Relaxed point defects in SnSi7 (P63mc)

Each is one defect in a periodic cell, named by the atoms that it adds and removes. Nearby atoms may have rearranged, and its site needn't be the most stable one. Unless it was free, the lattice is the bulk crystal's, which may come from another functional.

One interstitial Si atom (Si43Sn6, charge -4), loosely relaxed in r2SCAN+rVV10:
49
Lattice="7.839 0 -6.4886 -3.9195 6.7887 -6.4886 3.9195 6.7887 6.4886" pbc="T T T"
Si 3.966 6.747 -12.37
Si 5.837 5.649 -9.781
Si 3.944 9.021 -9.779
Si 5.735 5.612 -7.399
Si 2.037 5.775 -7.393
Si 4.004 8.926 -7.388
Sn 7.852 4.459 -6.457
Si 3.839 4.607 -6.483
Si 5.8 7.738 -6.478
Si 2.098 7.948 -6.511
Sn 4.017 11.356 -6.456
Sn -0.052 4.578 -6.445
Si -2.115 7.828 -4.274
Si 7.832 11.448 -4.266
Si 6.025 1.046 -4.25
Si 3.937 4.67 -4.109
Si 2.047 7.84 -4.134
Si 5.72 7.849 -4.109
Si 3.859 11.323 -3.854
Si 0.015 4.488 -3.837
Si 7.863 4.557 -3.846
Si 5.901 12.448 -3.294
Si -0.006 2.206 -3.153
Sn 3.997 2.278 -3.248
Si 2.007 5.662 -3.207
Si 5.864 5.708 -3.204
Sn -0.055 8.985 -3.242
Si 3.856 9.008 -3.211
Sn 7.76 9.101 -3.197
Si 0.013 2.011 -0.779
Si 2.12 5.653 -0.816
Si 5.861 5.844 -0.827
Si 10.082 5.754 -0.789
Si 3.776 8.96 -0.826
Si 1.753 12.604 -0.777
Si 4.184 2.459 -0.675
Si -0.045 8.74 -0.657
Si 7.61 9.173 -0.605
Si 2.218 1.34 -0.119
Si 9.567 8.013 -0.102
Si 0.063 10.958 -0.089
Si 4.06 4.665 0.047
Si 1.944 7.801 0.08
Si 5.724 8.002 0.068
Si 3.934 4.646 2.423
Si 2.022 7.875 2.462
Si 5.769 7.896 2.454
Si 2.029 5.692 3.327
Si 5.806 5.709 3.325

One interstitial Si atom (Si43Sn6, charge +1, atomic moments summing to 0.4 μB), loosely relaxed in r2SCAN+rVV10:
49
Lattice="7.839 0 -6.4886 -3.9195 6.7887 -6.4886 3.9195 6.7887 6.4886" pbc="T T T"
Si 3.887 6.784 -8.919
Si 2.083 5.728 -7.399
Si 5.763 5.727 -7.396
Si 3.908 8.914 -7.409
Si 3.927 4.54 -6.501
Si 1.96 7.912 -6.505
Si 5.879 7.926 -6.522
Si 5.776 7.9 -4.156
Si 5.985 1.051 -4.126
Si 3.941 4.643 -4.13
Si 2.048 7.819 -4.14
Si -2.081 7.851 -4.119
Si 7.83 11.454 -4.122
Si 3.779 11.228 -3.958
Si 0.099 4.44 -3.938
Si 7.82 4.657 -3.938
Si 7.829 2.353 -3.33
Si -1.884 5.607 -3.302
Si 2.006 5.65 -3.263
Si 5.839 5.729 -3.276
Si 3.889 8.968 -3.27
Si 5.763 12.371 -3.319
Sn 3.92 2.26 -3.217
Sn 0.004 9.063 -3.245
Sn 7.852 9.052 -3.229
Si 0.011 2.138 -0.874
Si 2.068 5.735 -0.901
Si 5.768 5.734 -0.907
Si 9.907 5.711 -0.886
Si 3.934 8.915 -0.903
Si 1.867 12.51 -0.882
Si 7.848 9.036 -0.656
Si 0.031 9.073 -0.664
Si 3.895 2.282 -0.645
Si 1.93 1.108 -0.007
Sn 0.019 4.534 -0.02
Sn 7.825 4.529 -0.04
Si 3.917 4.58 -0.024
Si 2.013 7.91 -0.016
Si 5.863 7.901 -0.014
Si 9.843 7.891 -0.017
Sn 3.93 11.294 -0.012
Si 0.012 11.373 -0.014
Si 3.886 4.665 2.343
Si 5.805 7.835 2.353
Si 2.085 7.878 2.357
Si 1.986 5.701 3.234
Si 5.802 5.662 3.236
Si 3.963 8.974 3.24

One interstitial Si atom (Si43Sn6, charge -1, atomic moments summing to 0.3 μB), loosely relaxed in r2SCAN+rVV10:
49
Lattice="7.839 0 -6.4886 -3.9195 6.7887 -6.4886 3.9195 6.7887 6.4886" pbc="T T T"
Si 2.002 5.62 -9.709
Si 5.853 5.65 -9.713
Si 3.908 8.956 -9.705
Si 5.731 5.765 -7.352
Si 2.065 5.741 -7.344
Si 3.905 8.997 -7.345
Si 1.985 7.932 -6.486
Si 5.834 7.952 -6.493
Si 5.899 1.164 -6.427
Sn 0.001 4.556 -6.446
Si 3.913 4.592 -6.431
Si 6.557 3.946 -4.29
Si 9.137 3.934 -4.307
Si 5.949 1.023 -4.073
Si 3.804 4.709 -4.069
Si -2.043 7.841 -4.078
Si 2.044 7.854 -4.112
Si 5.747 7.893 -4.124
Si 7.858 11.43 -4.084
Si -0.044 4.509 -3.869
Si 3.978 11.303 -3.892
Sn 3.905 2.303 -3.19
Si 1.882 5.709 -3.219
Si 5.684 5.766 -3.184
Si 3.905 9.009 -3.239
Sn 7.834 9.034 -3.206
Sn 0.004 9.089 -3.212
Si 2.07 12.491 -3.197
Si -0.011 2.131 -0.885
Si 2.079 5.773 -0.866
Si 3.913 8.958 -0.857
Si 5.752 5.766 -0.84
Si 9.933 5.774 -0.823
Si 1.874 12.569 -0.833
Si 3.912 2.325 -0.607
Si -0.003 9.098 -0.629
Si 7.829 9.089 -0.62
Sn -0.009 4.534 -0.058
Sn 7.849 4.592 0.007
Si 1.987 7.938 0.017
Si 5.846 7.94 0.033
Si 0.021 11.394 0.032
Si 1.934 1.181 0.053
Si 3.912 4.617 0.068
Si 4.078 4.728 2.437
Si 2.073 7.867 2.378
Si 5.786 7.867 2.394
Si 3.918 8.993 3.246
Si 2.181 5.745 3.321

One interstitial Si atom (Si43Sn6, charge -3, atomic moments summing to 0.3 μB), loosely relaxed in r2SCAN+rVV10:
49
Lattice="7.839 0 -6.4886 -3.9195 6.7887 -6.4886 3.9195 6.7887 6.4886" pbc="T T T"
Si 3.923 6.766 -12.362
Si 5.834 5.649 -9.767
Si 3.929 9.022 -9.775
Si 5.753 5.627 -7.384
Si 2.028 5.779 -7.39
Si 4.012 8.925 -7.385
Sn 7.856 4.472 -6.45
Si 3.838 4.62 -6.484
Si 5.851 7.783 -6.491
Si 2.104 7.943 -6.502
Sn 4.001 11.342 -6.457
Sn -0.046 4.568 -6.449
Si -2.12 7.815 -4.258
Si 6.005 1.055 -4.239
Si 7.816 11.451 -4.237
Si 3.925 4.667 -4.11
Si 2.059 7.842 -4.129
Si 5.752 7.858 -4.114
Si 3.862 11.31 -3.858
Si 0.014 4.496 -3.846
Si 7.857 4.561 -3.847
Sn -0.051 8.989 -3.254
Si 5.886 12.454 -3.286
Sn 3.985 2.284 -3.226
Si 2.001 5.666 -3.211
Si 5.856 5.704 -3.21
Si 3.882 8.999 -3.212
Sn 7.788 9.096 -3.204
Si 0.002 2.029 -0.796
Si 2.117 5.657 -0.829
Si 5.844 5.823 -0.829
Si 10.04 5.772 -0.792
Si 3.83 8.945 -0.827
Si 1.734 12.559 -0.792
Si 0.013 8.778 -0.674
Si 4.16 2.427 -0.646
Si 7.627 9.189 -0.624
Si 2.196 1.264 -0.112
Si 9.57 8.032 -0.095
Si 0.004 11 -0.072
Si 4.038 4.651 0.045
Si 1.983 7.802 0.067
Si 5.762 7.983 0.075
Si 3.924 4.647 2.415
Si 2.036 7.87 2.446
Si 5.775 7.888 2.458
Si 2.024 5.694 3.323
Si 5.8 5.697 3.315
Si 3.915 8.995 3.322

One interstitial Si atom (Si43Sn6, charge -5, atomic moments summing to 0.3 μB), loosely relaxed in r2SCAN+rVV10:
49
Lattice="7.839 0 -6.4886 -3.9195 6.7887 -6.4886 3.9195 6.7887 6.4886" pbc="T T T"
Si 3.971 6.784 -12.382
Si 5.845 5.644 -9.782
Si 3.964 9.012 -9.78
Si 5.728 5.588 -7.398
Si 2.028 5.775 -7.403
Si 4.03 8.928 -7.39
Si 3.824 4.592 -6.487
Si 5.806 7.721 -6.476
Si 2.127 7.941 -6.518
Sn 4.022 11.359 -6.456
Sn 7.839 4.449 -6.442
Sn -0.068 4.571 -6.449
Si 6.032 1.062 -4.266
Si -2.097 7.813 -4.289
Si 7.833 11.452 -4.281
Si 3.937 4.665 -4.107
Si 2.06 7.832 -4.137
Si 5.721 7.839 -4.104
Si 3.857 11.32 -3.855
Si 0.01 4.482 -3.838
Si 7.848 4.544 -3.836
Si 5.898 12.457 -3.309
Sn 4.004 2.269 -3.245
Si 2.01 5.66 -3.199
Si 5.855 5.704 -3.197
Sn -0.047 8.98 -3.238
Si 3.865 9 -3.211
Sn 7.759 9.108 -3.204
Si -0.007 2.206 -3.139
Si 0.037 2.01 -0.764
Si 2.117 5.652 -0.81
Si 5.848 5.843 -0.819
Si 10.071 5.788 -0.781
Si 3.766 8.942 -0.831
Si 1.753 12.618 -0.779
Si 4.219 2.466 -0.67
Si -0.053 8.743 -0.644
Si 7.579 9.157 -0.611
Si 2.275 1.331 -0.132
Si 9.547 8.071 -0.11
Si 0.051 10.968 -0.111
Si 4.052 4.67 0.059
Si 1.935 7.802 0.084
Si 5.692 7.995 0.078
Si 3.93 4.654 2.436
Si 2.022 7.876 2.468
Si 5.755 7.902 2.455
Si 2.016 5.692 3.332
Si 5.809 5.72 3.324
